Relaxed surfaces of Mg4InGa7Te16 (P1)

Miller indices refer to the conventional cell with roughly a = 8.8 Å, b = 8.8 Å, c = 11.9 Å, alpha = 90.0°, beta = 90.0°, gamma = 90.0°. A slab's termination, or an adsorbate's site, needn't be the most stable one. Unless it was free, the lattice is the bulk crystal's, which may come from another functional.

A (010) slab (14 Ga, 2 In, 8 Mg and 32 Te atoms), relaxed in r2SCAN with the first 28 atoms held:
56
Lattice="8.7585 0 0 0.0004 12.0359 0 0 0 29.9654" pbc="T T F"
Te 0.129 7.419 11.64
Te 4.516 1.396 11.667
Ga 2.252 9.015 11.696
Mg 6.546 8.993 11.692
In 2.167 3.017 11.756
Ga 6.6 3.099 11.777
Te 8.627 1.425 11.903
Te 4.283 7.33 11.853
Te 6.488 4.718 13.836
Te 2.119 10.62 13.81
Ga 8.752 6.079 13.895
Ga 4.361 11.992 13.946
Te 2.309 4.71 14.036
Te 6.614 10.613 14.013
Te 0.108 1.429 15.93
Te 4.472 7.331 16.026
Ga 2.172 2.957 16.059
Mg 6.615 3.02 16.075
Mg 2.231 9.037 16.15
Ga 6.526 9.008 16.138
Te 4.299 1.403 16.158
Te 8.667 7.423 16.161
Te 2.13 4.633 18.17
Te 6.417 10.581 18.195
Ga 4.415 6.039 18.327
Mg 0.036 11.983 18.264
Te 6.645 4.629 18.395
Te 2.411 10.6 18.418
Te 4.287 1.775 6.423
Te 8.612 7.534 6.553
Te 0.125 1.452 7.093
Te 4.471 7.215 7.25
Ga 2.338 2.653 7.675
Mg 6.472 2.706 7.723
Mg 2.024 8.548 7.834
Ga 6.711 8.554 7.793
Te 6.36 10.544 9.333
Te 2.073 4.629 9.37
Mg 0.005 11.965 9.493
Te 6.659 4.657 9.635
Ga 4.385 5.986 9.6
Te 2.381 10.569 9.589
Te 4.476 1.493 20.331
Te 0.095 7.465 20.313
Ga 2.26 8.999 20.477
Mg 6.522 9.031 20.539
In 2.121 3.048 20.627
Ga 6.603 3.114 20.605
Te 4.289 7.313 20.6
Te 8.614 1.403 20.69
Ga 0.047 5.6 22.11
Ga 4.422 11.506 22.077
Te 2.147 10.511 22.595
Te 6.521 4.639 22.693
Te 6.654 10.67 22.742
Te 2.236 4.612 22.902

A (010) slab (14 Ga, 2 In, 8 Mg and 32 Te atoms), relaxed in r2SCAN with the first 34 atoms held:
56
Lattice="8.7585 0 0 0.0004 12.0359 0 0 0 32.0856" pbc="T T F"
Te 2.124 4.634 11.53
Te 6.41 10.582 11.556
Mg 0.03 11.983 11.624
Ga 4.409 6.04 11.687
Te 6.639 4.63 11.756
Te 2.404 10.601 11.779
Te 4.516 1.396 13.787
Te 0.129 7.419 13.76
Ga 2.252 9.015 13.817
Mg 6.546 8.993 13.813
In 2.167 3.017 13.876
Ga 6.6 3.099 13.897
Te 8.627 1.425 14.023
Te 4.283 7.33 13.973
Te 2.119 10.62 15.93
Te 6.488 4.718 15.956
Ga 8.752 6.079 16.015
Te 6.614 10.613 16.133
Ga 4.361 11.992 16.066
Te 2.309 4.71 16.156
Te 0.108 1.429 18.05
Te 4.472 7.331 18.147
Ga 2.172 2.957 18.179
Mg 6.615 3.02 18.195
Te 4.299 1.403 18.278
Te 8.667 7.423 18.281
Mg 2.231 9.037 18.27
Ga 6.526 9.008 18.259
Te 2.13 4.633 20.29
Te 6.417 10.581 20.316
Ga 4.415 6.039 20.447
Mg 0.036 11.983 20.384
Te 6.645 4.629 20.515
Te 2.411 10.6 20.539
Te 2.103 10.409 7.218
Te 6.681 10.616 7.531
Ga 4.291 11.332 7.797
Te 4.31 2.023 8.443
Te 0.147 1.352 9.147
Te 4.455 7.297 9.418
Te 8.626 7.227 9.474
Mg 2.054 8.879 9.538
Ga 6.685 8.87 9.551
Ga 2.244 2.649 9.812
Mg 6.559 2.579 9.927
Mg 6.668 8.436 21.934
Ga 2.212 8.658 22.127
In 2.302 2.924 22.635
Te 4.561 1.337 22.728
Ga 6.51 3.032 22.653
Te 8.65 1.433 22.775
Te 4.277 7.245 22.813
Te 0.134 8.132 23.584
Ga 0.119 5.544 24.32
Te 6.513 4.766 24.657
Te 2.297 4.522 24.948

A (100) slab (14 Ga, 2 In, 8 Mg and 32 Te atoms), relaxed in r2SCAN with the first 28 atoms held:
56
Lattice="8.7598 0 0 0.0012 12.0359 0 0 0 29.961" pbc="T T F"
Te 4.279 1.414 11.634
Te 8.64 7.401 11.642
Mg 6.62 2.997 11.744
In 2.227 9.018 11.684
Ga 6.529 9.077 11.686
Ga 2.166 3.019 11.769
Te 4.506 7.324 11.824
Te 0.129 1.433 11.923
Te 2.325 4.704 13.8
Te 6.631 10.631 13.813
Ga 4.417 0.042 13.876
Ga 0.039 5.995 13.927
Te 6.498 4.703 13.986
Te 2.14 10.638 14.033
Te 8.668 1.453 15.928
Ga 6.612 3.026 16.039
Te 4.31 7.316 16.003
Te 4.486 1.422 16.129
Mg 2.165 3.042 16.062
Ga 2.251 8.935 16.117
Mg 6.549 9.014 16.129
Te 0.109 7.404 16.157
Te 2.378 10.609 18.144
Te 6.635 4.611 18.181
Mg 8.738 0.051 18.307
Ga 4.37 5.955 18.267
Te 2.115 4.615 18.404
Te 6.405 10.605 18.381
Te 4.482 1.767 6.448
Te 0.169 7.54 6.5
Te 8.648 1.455 7.085
Te 4.303 7.211 7.231
Mg 2.287 2.733 7.702
Ga 6.437 2.677 7.684
Ga 2.071 8.526 7.749
Mg 6.767 8.507 7.835
Te 2.407 10.554 9.294
Te 6.703 4.623 9.383
Mg 8.757 0.019 9.535
Te 2.097 4.65 9.646
Ga 4.39 5.914 9.553
Te 6.42 10.563 9.551
Te 8.676 7.42 20.257
Te 4.325 1.536 20.366
In 2.264 8.986 20.476
Ga 6.554 9.052 20.458
Ga 2.15 3.053 20.615
Te 4.534 7.279 20.568
Te 0.11 1.466 20.687
Mg 6.648 3.112 20.681
Ga 4.356 11.566 22.009
Ga 8.757 5.549 22.16
Te 6.597 10.503 22.598
Te 2.314 4.656 22.662
Te 2.166 10.53 22.754
Te 6.519 4.776 22.877

A (111) slab (14 Ga, 2 In, 8 Mg and 32 Te atoms), relaxed in r2SCAN with the first 24 atoms held:
56
Lattice="12.3828 0 0 6.1916 13.5367 0 0 0 24.1719" pbc="T T F"
Te 7.963 5.877 9.999
Te 14.033 5.921 9.961
Te 17.138 12.691 9.955
Te 10.999 12.75 10.042
In 6.235 3.765 10.624
Mg 12.337 3.76 10.626
Mg 9.286 10.592 10.603
Mg 15.489 10.507 10.67
Te 7.747 1.476 11.371
Te 1.574 1.569 11.366
Te 10.879 8.379 11.363
Te 4.584 8.325 11.493
Te 10.643 4.493 12.679
Te 4.512 4.474 12.787
Te 7.594 11.25 12.763
Te 13.818 11.339 12.783
Ga 3.117 2.25 13.388
Ga 9.275 2.425 13.359
Ga 6.133 9.125 13.403
Ga 12.446 9.146 13.377
Te 4.652 0.181 13.87
Te 10.798 0.265 13.892
Te 7.722 7.058 13.913
Te 13.978 7.118 13.881
Te 4.639 7.221 6.937
Te 7.814 0.489 7.14
Te 1.661 0.636 7.183
Te 10.906 7.24 7.189
Te 10.918 3 8.228
Te 7.877 9.983 8.231
Te 4.686 3.134 8.302
Ga 9.773 5.292 8.343
Ga 3.483 5.495 8.257
Te 13.978 9.856 8.293
Ga 6.704 12.232 8.351
Ga 12.812 12.154 8.362
Ga 9.291 1.125 9.193
Ga 12.377 7.93 9.242
Mg 6.117 7.978 9.175
Ga 3.125 1.177 9.262
Ga 9.281 11.707 14.765
Ga 6.198 5.076 14.858
Ga 15.411 11.748 14.908
Mg 12.249 5.125 14.97
Te 1.855 3.097 15.546
Te 7.88 3.107 15.474
Te 10.983 9.836 15.478
Te 4.855 9.947 15.569
In 0.502 0.704 15.673
Mg 6.608 0.664 15.765
Mg 3.496 7.555 15.764
Mg 9.66 7.391 15.9
Te 4.774 5.485 16.917
Te 8.037 12.284 16.978
Te 14.219 12.344 17.062
Te 10.956 5.58 17.259

A (-111) slab (14 Ga, 2 In, 8 Mg and 32 Te atoms), relaxed in r2SCAN with the first 24 atoms held:
56
Lattice="12.3918 0 0 -6.1962 13.5345 0 0 0 24.1307" pbc="T T F"
Te 7.837 1.953 9.939
Te 1.781 2.011 10.026
Te -1.389 8.634 10.024
Te 4.76 8.698 9.972
Mg 0.05 4.078 10.625
Mg 6.148 4.122 10.615
In -3.1 10.832 10.594
Mg 3.099 10.869 10.676
Te 1.549 6.359 11.331
Te 7.767 6.296 11.4
Te -1.502 13.061 11.385
Te 4.589 13.059 11.455
Te 4.457 3.396 12.676
Te 10.708 3.391 12.75
Te 1.426 10.043 12.781
Te 7.602 10.139 12.782
Ga 3.08 5.495 13.319
Ga 9.309 5.545 13.429
Ga 0.05 12.185 13.406
Ga 6.14 12.326 13.37
Te 7.769 0.754 13.835
Te -1.535 7.649 13.837
Te 1.519 0.829 13.934
Te 4.611 7.59 13.926
Te 10.804 0.612 6.966
Te 4.714 0.619 7.153
Te 7.871 7.263 7.157
Te 1.636 7.387 7.158
Te 4.723 4.836 8.214
Te -4.518 11.427 8.219
Ga 9.713 2.408 8.263
Te -1.51 4.733 8.316
Te 1.603 11.565 8.299
Ga 3.556 2.542 8.354
Ga 6.667 9.138 8.351
Ga 0.45 9.268 8.353
Ga 3.1 6.693 9.222
Ga -0.006 13.504 9.192
Mg 6.173 13.524 9.178
Ga 9.26 6.612 9.261
Ga -0.026 2.862 14.76
Ga -3.075 9.608 14.845
Ga 3.018 9.529 14.885
Mg 6.051 2.868 14.997
Te 1.69 4.757 15.462
Te 8.005 4.822 15.545
Te -1.41 11.555 15.477
Te 4.876 11.397 15.556
In 9.747 0.309 15.657
Mg 0.409 7.199 15.746
Mg 6.649 7.162 15.772
Mg 3.464 0.461 15.913
Te 7.914 9.235 16.924
Te 11.113 2.246 16.962
Te 1.804 9.073 17.058
Te 4.787 2.248 17.266

A (11-1) slab (14 Ga, 2 In, 8 Mg and 32 Te atoms), relaxed in r2SCAN with the first 24 atoms held:
56
Lattice="12.3828 0 0 6.1935 13.5373 0 0 0 24.1118" pbc="T T F"
Te 1.573 0.898 10.224
Te 4.688 7.688 10.189
Te 7.746 0.848 10.303
Te 10.775 7.762 10.308
Ga 9.274 3.017 10.686
Ga 6.254 9.773 10.735
Ga 3.116 2.939 10.845
Ga 12.325 9.782 10.767
Te 7.841 5.119 11.375
Te 14.154 5.124 11.433
Te 17.139 11.883 11.37
Te 11 11.989 11.372
Te 7.786 9.005 12.679
Te 13.914 8.996 12.746
Te 4.651 2.129 12.809
Te 10.797 2.196 12.753
Mg 6.145 4.404 13.52
In 12.426 4.406 13.515
Mg 9.287 11.191 13.455
Mg 15.49 11.197 13.563
Te 4.451 6.501 14.116
Te 13.819 13.399 14.114
Te 10.704 6.579 14.194
Te 7.595 13.332 14.175
Te 14.065 6.035 7.086
Te 7.488 6.223 7.109
Te 16.715 12.876 7.099
Te 10.581 12.995 7.154
Mg 15.14 8.118 8.253
Mg 11.896 1.259 8.371
Mg 8.85 8.135 8.42
In 5.725 1.399 8.489
Te 10.617 3.659 8.591
Te 4.389 3.843 8.644
Te 7.573 10.591 8.575
Te 13.746 10.489 8.665
Mg 12.416 5.735 9.189
Ga 6.277 5.73 9.271
Ga 15.538 12.334 9.268
Ga 9.314 12.415 9.357
Ga 3.077 1.751 14.908
Ga 9.278 1.843 14.935
Ga 12.442 8.586 14.892
Mg 6.219 8.595 14.967
Ga 11.957 12.815 15.748
Te 7.678 3.748 15.847
Ga 15.05 6.011 15.776
Te 10.811 10.504 15.815
Ga 18.075 12.853 15.821
Te 13.869 3.678 15.91
Ga 8.858 6.052 15.919
Te 16.882 10.615 15.947
Te 4.535 1.12 16.983
Te 10.766 1.278 16.984
Te 13.806 7.851 16.99
Te 7.821 7.911 17.155
